Relaxed structures from a DFT study of these cases:
- a single Rh adatom on bare WC(0001), ending in W
- a 2-atom Rh cluster on bare WC(0001), ending in W
- a 3-atom Rh cluster on bare WC(0001), ending in W
- a 4-atom Rh cluster on bare WC(0001), ending in W
- a 5-atom Rh cluster on bare WC(0001), ending in W
- a 6-atom Rh cluster on bare WC(0001), ending in W

They can include metastable forms and reference structures, such as a clean host or a free molecule. Learned potentials proposed many of the starting structures, and made any amorphous part.

A slab (C36Rh6W48), relaxed in r2SCAN+rVV10 with the first 36 atoms held:
90
Lattice="10.0706 0 0 -5.0353 8.7213 0 0 0 27" pbc="T T F"
W 0 0 2
W 5.035 0 2
W 2.518 1.454 2
W 7.553 1.454 2
W 0 2.907 2
W 5.035 2.907 2
W -2.518 4.361 2
W 2.518 4.361 2
W 0 5.814 2
W 5.035 5.814 2
W -2.518 7.268 2
W 2.518 7.268 2
C 1.678 0 3.416
C 6.714 0 3.416
C -0.839 1.454 3.416
C 4.196 1.454 3.416
C 1.678 2.907 3.416
C 6.714 2.907 3.416
C -0.839 4.361 3.416
C 4.196 4.361 3.416
C -3.357 5.814 3.416
C 1.678 5.814 3.416
C -0.839 7.268 3.416
C 4.196 7.268 3.416
W 0 0 4.833
W 5.035 0 4.833
W 2.518 1.454 4.833
W 7.553 1.454 4.833
W 0 2.907 4.833
W 5.035 2.907 4.833
W -2.518 4.361 4.833
W 2.518 4.361 4.833
W 0 5.814 4.833
W 5.035 5.814 4.833
W -2.518 7.268 4.833
W 2.518 7.268 4.833
C 1.679 0.002 6.249
C 4.194 1.454 6.249
C 9.23 1.453 6.249
C 6.714 2.906 6.249
C 4.197 4.362 6.249
C 4.198 7.267 6.249
C 6.713 0 6.254
C 1.678 2.908 6.254
C -0.84 4.36 6.253
C -3.357 5.814 6.254
C 1.679 5.814 6.253
C -0.84 7.269 6.253
W 0 0 7.663
W 5.033 0.004 7.669
W 7.55 1.448 7.666
W 2.514 1.459 7.666
W -0.003 2.903 7.669
W 5.035 2.907 7.663
W 2.522 4.361 7.67
W 7.551 4.357 7.669
W 0 5.814 7.677
W 5.041 5.814 7.666
W -2.52 7.272 7.67
W 2.522 7.268 7.669
C 1.667 0.015 9.081
C 6.714 0 9.102
C 9.225 1.436 9.081
C 4.189 1.471 9.081
C 1.679 2.907 9.101
C 6.702 2.893 9.081
C -0.844 4.353 9.093
C 4.215 4.358 9.081
C -3.357 5.814 9.101
C 1.688 5.814 9.094
C -0.844 7.276 9.094
C 4.215 7.271 9.081
W 0 0 10.451
W 4.995 0.043 10.492
W 7.542 1.434 10.474
W 2.506 1.473 10.475
W -0.04 2.865 10.491
W 5.035 2.907 10.451
W 7.536 4.305 10.491
W 2.574 4.375 10.492
W 0 5.814 10.495
W 5.058 5.814 10.475
W -2.534 7.324 10.492
W 2.575 7.254 10.492
Rh 1.567 3.098 12.404
Rh -0.839 4.362 12.422
Rh -3.136 5.814 12.404
Rh 1.675 5.813 12.421
Rh -0.839 7.264 12.421
Rh 1.567 8.529 12.402

A slab (C36Rh6W48), relaxed in r2SCAN+rVV10 with the first 36 atoms held:
90
Lattice="10.0706 0 0 -5.0353 8.7213 0 0 0 27" pbc="T T F"
W 0 0 2
W 5.035 0 2
W 2.518 1.454 2
W 7.553 1.454 2
W 0 2.907 2
W 5.035 2.907 2
W -2.518 4.361 2
W 2.518 4.361 2
W 0 5.814 2
W 5.035 5.814 2
W -2.518 7.268 2
W 2.518 7.268 2
C 1.678 0 3.416
C 6.714 0 3.416
C -0.839 1.454 3.416
C 4.196 1.454 3.416
C 1.678 2.907 3.416
C 6.714 2.907 3.416
C -0.839 4.361 3.416
C 4.196 4.361 3.416
C -3.357 5.814 3.416
C 1.678 5.814 3.416
C -0.839 7.268 3.416
C 4.196 7.268 3.416
W 0 0 4.833
W 5.035 0 4.833
W 2.518 1.454 4.833
W 7.553 1.454 4.833
W 0 2.907 4.833
W 5.035 2.907 4.833
W -2.518 4.361 4.833
W 2.518 4.361 4.833
W 0 5.814 4.833
W 5.035 5.814 4.833
W -2.518 7.268 4.833
W 2.518 7.268 4.833
C 1.679 0.001 6.248
C 6.714 2.907 6.25
C 4.195 4.359 6.25
C 1.678 5.814 6.25
C 6.713 5.812 6.246
C 4.194 7.266 6.246
C 6.713 0.002 6.25
C 4.196 1.454 6.253
C 9.228 1.456 6.252
C 1.679 2.908 6.252
C -0.838 4.362 6.25
C -0.836 7.267 6.252
W 5.04 0.002 7.674
W 2.517 1.453 7.673
W 7.555 1.454 7.674
W -0.001 2.913 7.674
W 5.038 2.908 7.671
W -2.517 4.359 7.666
W 2.517 4.363 7.671
W 0 5.816 7.674
W 5.032 5.808 7.658
W -2.516 7.263 7.661
W 2.515 7.268 7.666
W 5.03 8.72 7.661
C 6.724 0.003 9.09
C 4.203 1.463 9.104
C 9.22 1.462 9.099
C 1.682 2.919 9.103
C 6.721 2.913 9.094
C -0.842 4.371 9.09
C 4.199 4.365 9.081
C 1.68 5.824 9.093
C 6.709 5.796 9.072
C -0.826 7.262 9.1
C 4.182 7.254 9.072
C -3.368 8.702 9.067
W 5.034 5.811 10.438
W 5.07 0.016 10.498
W 2.502 1.428 10.488
W 7.556 1.467 10.495
W -0.004 2.946 10.498
W 5.063 2.935 10.489
W 2.529 4.399 10.489
W 7.547 4.362 10.454
W 0.011 5.824 10.495
W -2.54 7.22 10.466
W 2.522 7.264 10.455
W 5.006 8.678 10.467
Rh -0.571 1.442 12.434
Rh 4.137 1.499 12.403
Rh 1.742 2.888 12.402
Rh -0.981 7.489 12.432
Rh -3.47 8.524 12.399
Rh 2.389 1.259 14.194

A slab (C36Rh6W48), relaxed in r2SCAN+rVV10 with the first 36 atoms held:
90
Lattice="10.0706 0 0 -5.0353 8.7213 0 0 0 27" pbc="T T F"
W 0 0 2
W 5.035 0 2
W 2.518 1.454 2
W 7.553 1.454 2
W 0 2.907 2
W 5.035 2.907 2
W -2.518 4.361 2
W 2.518 4.361 2
W 0 5.814 2
W 5.035 5.814 2
W -2.518 7.268 2
W 2.518 7.268 2
C 1.678 0 3.416
C 6.714 0 3.416
C -0.839 1.454 3.416
C 4.196 1.454 3.416
C 1.678 2.907 3.416
C 6.714 2.907 3.416
C -0.839 4.361 3.416
C 4.196 4.361 3.416
C -3.357 5.814 3.416
C 1.678 5.814 3.416
C -0.839 7.268 3.416
C 4.196 7.268 3.416
W 0 0 4.833
W 5.035 0 4.833
W 2.518 1.454 4.833
W 7.553 1.454 4.833
W 0 2.907 4.833
W 5.035 2.907 4.833
W -2.518 4.361 4.833
W 2.518 4.361 4.833
W 0 5.814 4.833
W 5.035 5.814 4.833
W -2.518 7.268 4.833
W 2.518 7.268 4.833
C 4.197 4.36 6.249
C 1.677 5.816 6.247
C 4.195 7.27 6.247
C 1.68 -0.001 6.251
C 6.713 0.002 6.251
C -0.839 1.454 6.251
C 4.196 1.454 6.254
C 1.675 2.905 6.253
C 6.714 2.907 6.254
C -0.84 4.359 6.251
C -3.353 5.816 6.253
C -0.84 7.268 6.251
W 0.001 0.002 7.666
W 2.518 1.448 7.674
W 7.555 1.453 7.671
W 0.001 2.906 7.674
W 5.035 2.909 7.674
W -2.513 4.358 7.674
W 2.512 4.362 7.661
W -0.002 5.814 7.666
W 5.037 5.819 7.661
W -2.517 7.266 7.674
W 2.514 7.274 7.658
W 0 8.719 7.672
C -0.831 1.447 9.095
C 4.202 1.445 9.107
C 1.667 2.897 9.1
C 6.719 2.898 9.106
C -0.829 4.357 9.092
C 4.185 4.381 9.066
C -3.342 5.819 9.1
C 1.665 5.827 9.072
C -0.837 7.258 9.096
C 4.192 7.287 9.073
C -3.358 8.711 9.092
C 1.681 8.717 9.081
W 2.517 7.269 10.44
W 2.516 1.419 10.498
W 7.579 1.422 10.489
W 0.002 2.892 10.496
W 5.017 2.94 10.492
W -2.486 4.345 10.497
W 2.485 4.4 10.464
W 0.004 5.817 10.455
W 5.017 5.863 10.464
W -2.505 7.259 10.496
W 0.014 8.683 10.489
W 5.03 8.719 10.455
Rh 4.264 1.479 12.401
Rh 1.956 2.926 12.438
Rh 6.661 2.861 12.401
Rh 4.047 4.618 12.405
Rh 6.557 5.581 12.44
Rh 4.899 3.15 14.163

A slab (C36Rh6W48), relaxed in RPBE with the first 36 atoms held:
90
Lattice="10.0706 0 0 -5.0353 8.7213 0 0 0 27" pbc="T T F"
W 0 0 2
W 5.035 0 2
W 2.518 1.454 2
W 7.553 1.454 2
W 0 2.907 2
W 5.035 2.907 2
W -2.518 4.361 2
W 2.518 4.361 2
W 0 5.814 2
W 5.035 5.814 2
W -2.518 7.268 2
W 2.518 7.268 2
C 1.678 0 3.416
C 6.714 0 3.416
C -0.839 1.454 3.416
C 4.196 1.454 3.416
C 1.678 2.907 3.416
C 6.714 2.907 3.416
C -0.839 4.361 3.416
C 4.196 4.361 3.416
C -3.357 5.814 3.416
C 1.678 5.814 3.416
C -0.839 7.268 3.416
C 4.196 7.268 3.416
W 0 0 4.833
W 5.035 0 4.833
W 2.518 1.454 4.833
W 7.553 1.454 4.833
W 0 2.907 4.833
W 5.035 2.907 4.833
W -2.518 4.361 4.833
W 2.518 4.361 4.833
W 0 5.814 4.833
W 5.035 5.814 4.833
W -2.518 7.268 4.833
W 2.518 7.268 4.833
C 1.679 0.001 6.267
C 6.713 0 6.272
C -0.84 1.454 6.267
C 4.195 1.454 6.267
C 1.678 2.908 6.272
C 6.714 2.906 6.267
C -0.839 4.361 6.271
C 4.197 4.362 6.267
C -3.357 5.814 6.272
C 1.678 5.814 6.271
C -0.839 7.268 6.271
C 4.197 7.267 6.267
W 0 0 7.697
W 5.034 0.003 7.705
W 7.551 1.45 7.7
W 2.515 1.458 7.7
W -0.002 2.905 7.705
W 5.035 2.907 7.697
W 2.521 4.361 7.705
W 7.551 4.358 7.705
W 0 5.814 7.716
W 5.04 5.814 7.7
W -2.519 7.271 7.705
W 2.521 7.268 7.705
C 1.669 0.01 9.132
C 9.227 1.44 9.132
C 4.192 1.467 9.132
C 6.704 2.897 9.132
C -0.842 4.355 9.15
C 4.21 4.358 9.132
C 1.685 5.814 9.15
C -0.843 7.273 9.15
C 4.21 7.271 9.132
C 6.714 0.001 9.153
C 1.679 2.906 9.153
C 6.712 5.814 9.153
W 0 0 10.513
W 7.546 1.442 10.54
W 2.511 1.466 10.54
W 5.035 2.907 10.513
W 5.049 5.814 10.54
W 5.002 0.041 10.561
W -0.033 2.866 10.561
W 7.534 4.311 10.561
W 2.57 4.369 10.561
W 0 5.814 10.577
W -2.536 7.317 10.561
W 2.57 7.259 10.561
Rh 1.598 3.047 12.512
Rh -0.852 4.338 12.541
Rh -3.195 5.814 12.512
Rh 1.705 5.814 12.541
Rh -0.853 7.291 12.541
Rh 1.598 8.582 12.512

A slab (C36Rh6W48), relaxed in PBEsol with the first 36 atoms held:
90
Lattice="10.0706 0 0 -5.0353 8.7213 0 0 0 27" pbc="T T F"
W 0 0 2
W 5.035 0 2
W 2.518 1.454 2
W 7.553 1.454 2
W 0 2.907 2
W 5.035 2.907 2
W -2.518 4.361 2
W 2.518 4.361 2
W 0 5.814 2
W 5.035 5.814 2
W -2.518 7.268 2
W 2.518 7.268 2
C 1.678 0 3.416
C 6.714 0 3.416
C -0.839 1.454 3.416
C 4.196 1.454 3.416
C 1.678 2.907 3.416
C 6.714 2.907 3.416
C -0.839 4.361 3.416
C 4.196 4.361 3.416
C -3.357 5.814 3.416
C 1.678 5.814 3.416
C -0.839 7.268 3.416
C 4.196 7.268 3.416
W 0 0 4.833
W 5.035 0 4.833
W 2.518 1.454 4.833
W 7.553 1.454 4.833
W 0 2.907 4.833
W 5.035 2.907 4.833
W -2.518 4.361 4.833
W 2.518 4.361 4.833
W 0 5.814 4.833
W 5.035 5.814 4.833
W -2.518 7.268 4.833
W 2.518 7.268 4.833
C 1.678 0.002 6.243
C 6.714 0 6.247
C 4.194 1.455 6.243
C 9.23 1.452 6.243
C 1.678 2.907 6.247
C 6.713 2.905 6.243
C -0.84 4.359 6.246
C 4.198 4.361 6.243
C -3.357 5.814 6.248
C 1.68 5.814 6.246
C -0.84 7.269 6.246
C 4.198 7.267 6.243
W 0 0 7.656
W 5.033 0.005 7.66
W 7.55 1.449 7.658
W 2.515 1.459 7.658
W -0.003 2.902 7.66
W 5.035 2.907 7.656
W 2.523 4.361 7.66
W 7.55 4.356 7.66
W 0 5.814 7.665
W 5.041 5.814 7.658
W -2.521 7.272 7.66
W 2.523 7.268 7.66
C 1.667 0.016 9.069
C 6.714 0.001 9.086
C 9.224 1.436 9.069
C 4.188 1.472 9.069
C 1.679 2.906 9.086
C 6.702 2.892 9.069
C -0.845 4.351 9.075
C 4.215 4.358 9.069
C -3.358 5.814 9.086
C 1.689 5.814 9.075
C -0.845 7.277 9.075
C 4.215 7.27 9.069
W 0 0 10.433
W 5.035 2.907 10.434
W 4.997 0.041 10.473
W 7.542 1.434 10.46
W 2.507 1.473 10.46
W -0.038 2.867 10.473
W 7.537 4.308 10.473
W 2.572 4.374 10.473
W 0 5.814 10.467
W 5.058 5.814 10.46
W -2.534 7.321 10.473
W 2.572 7.255 10.473
Rh 1.568 3.099 12.372
Rh -0.83 4.377 12.394
Rh -3.135 5.814 12.373
Rh 1.658 5.814 12.394
Rh -0.83 7.251 12.394
Rh 1.567 8.529 12.373

A slab (C36Rh6W48), relaxed in RPBE with the first 36 atoms held:
90
Lattice="10.0706 0 0 -5.0353 8.7213 0 0 0 27" pbc="T T F"
W 0 0 2
W 5.035 0 2
W 2.518 1.454 2
W 7.553 1.454 2
W 0 2.907 2
W 5.035 2.907 2
W -2.518 4.361 2
W 2.518 4.361 2
W 0 5.814 2
W 5.035 5.814 2
W -2.518 7.268 2
W 2.518 7.268 2
C 1.678 0 3.416
C 6.714 0 3.416
C -0.839 1.454 3.416
C 4.196 1.454 3.416
C 1.678 2.907 3.416
C 6.714 2.907 3.416
C -0.839 4.361 3.416
C 4.196 4.361 3.416
C -3.357 5.814 3.416
C 1.678 5.814 3.416
C -0.839 7.268 3.416
C 4.196 7.268 3.416
W 0 0 4.833
W 5.035 0 4.833
W 2.518 1.454 4.833
W 7.553 1.454 4.833
W 0 2.907 4.833
W 5.035 2.907 4.833
W -2.518 4.361 4.833
W 2.518 4.361 4.833
W 0 5.814 4.833
W 5.035 5.814 4.833
W -2.518 7.268 4.833
W 2.518 7.268 4.833
C 1.68 0 6.269
C 6.713 0.001 6.268
C -0.839 1.454 6.268
C 4.196 1.454 6.271
C 1.677 2.905 6.271
C 6.713 2.907 6.271
C -0.84 4.359 6.269
C 4.197 4.359 6.268
C -3.354 5.815 6.271
C 1.677 5.815 6.265
C -0.84 7.268 6.268
C 4.196 7.269 6.265
W 0.001 0.001 7.7
W 2.517 1.449 7.709
W 7.555 1.453 7.704
W 0.002 2.906 7.707
W 5.035 2.908 7.711
W -2.514 4.359 7.709
W 2.514 4.361 7.699
W -0.001 5.814 7.7
W 5.036 5.818 7.699
W -2.518 7.266 7.707
W 2.514 7.273 7.693
W 0 8.719 7.705
C -0.835 1.448 9.142
C -0.832 4.358 9.141
C 4.187 4.377 9.128
C 1.668 5.823 9.127
C -0.837 7.262 9.142
C 4.194 7.282 9.127
C -3.358 8.714 9.141
C 1.681 8.718 9.133
C 4.199 1.445 9.157
C 1.669 2.9 9.153
C 6.72 2.901 9.157
C -3.346 5.819 9.153
W 2.491 4.402 10.543
W 0.005 5.821 10.519
W 5.013 5.858 10.543
W 2.515 7.272 10.503
W 5.027 8.72 10.519
W 2.508 1.417 10.567
W 7.579 1.428 10.554
W -0.004 2.896 10.558
W 5.026 2.923 10.563
W -2.481 4.351 10.567
W -2.506 7.266 10.558
W 0.009 8.686 10.554
Rh 4.256 1.455 12.527
Rh 1.869 2.908 12.534
Rh 6.684 2.856 12.526
Rh 4.112 4.507 12.52
Rh 6.617 5.649 12.534
Rh 4.951 3.055 14.399

A slab (C36Rh6W48), relaxed in PBEsol with the first 36 atoms held:
90
Lattice="10.0706 0 0 -5.0353 8.7213 0 0 0 27" pbc="T T F"
W 0 0 2
W 5.035 0 2
W 2.518 1.454 2
W 7.553 1.454 2
W 0 2.907 2
W 5.035 2.907 2
W -2.518 4.361 2
W 2.518 4.361 2
W 0 5.814 2
W 5.035 5.814 2
W -2.518 7.268 2
W 2.518 7.268 2
C 1.678 0 3.416
C 6.714 0 3.416
C -0.839 1.454 3.416
C 4.196 1.454 3.416
C 1.678 2.907 3.416
C 6.714 2.907 3.416
C -0.839 4.361 3.416
C 4.196 4.361 3.416
C -3.357 5.814 3.416
C 1.678 5.814 3.416
C -0.839 7.268 3.416
C 4.196 7.268 3.416
W 0 0 4.833
W 5.035 0 4.833
W 2.518 1.454 4.833
W 7.553 1.454 4.833
W 0 2.907 4.833
W 5.035 2.907 4.833
W -2.518 4.361 4.833
W 2.518 4.361 4.833
W 0 5.814 4.833
W 5.035 5.814 4.833
W -2.518 7.268 4.833
W 2.518 7.268 4.833
C 6.713 0.001 6.244
C -0.839 1.454 6.245
C 4.196 1.452 6.246
C 1.676 2.905 6.246
C 6.715 2.907 6.246
C -0.839 4.359 6.245
C 4.196 4.36 6.242
C -3.353 5.815 6.246
C 1.677 5.816 6.241
C -0.84 7.268 6.245
C 4.196 7.27 6.241
C -3.356 8.72 6.245
W 0 0.002 7.659
W 2.516 1.447 7.665
W 7.556 1.453 7.662
W 0.003 2.906 7.665
W 5.035 2.908 7.662
W -2.511 4.359 7.665
W 2.513 4.362 7.653
W -0.002 5.815 7.659
W 5.036 5.819 7.653
W -2.518 7.265 7.665
W 2.514 7.275 7.651
W -0.001 8.718 7.662
C -0.832 1.449 9.082
C 4.198 1.441 9.085
C 1.668 2.899 9.086
C 6.724 2.899 9.085
C -0.826 4.357 9.079
C 4.184 4.381 9.051
C -3.344 5.819 9.085
C 1.665 5.828 9.061
C -0.839 7.259 9.082
C 4.191 7.287 9.061
C -3.361 8.709 9.079
C 1.68 8.719 9.072
W 0.005 5.821 10.438
W 2.514 7.274 10.419
W 5.027 8.72 10.439
W 2.513 1.413 10.48
W 7.579 1.432 10.471
W 0.006 2.894 10.477
W 5.024 2.927 10.46
W -2.48 4.345 10.48
W 2.492 4.406 10.452
W 5.009 5.859 10.452
W -2.51 7.256 10.477
W 0.005 8.688 10.471
Rh 4.265 1.493 12.38
Rh 1.937 2.913 12.4
Rh 6.647 2.867 12.38
Rh 4.125 4.484 12.366
Rh 6.579 5.593 12.4
Rh 4.942 3.07 14.204
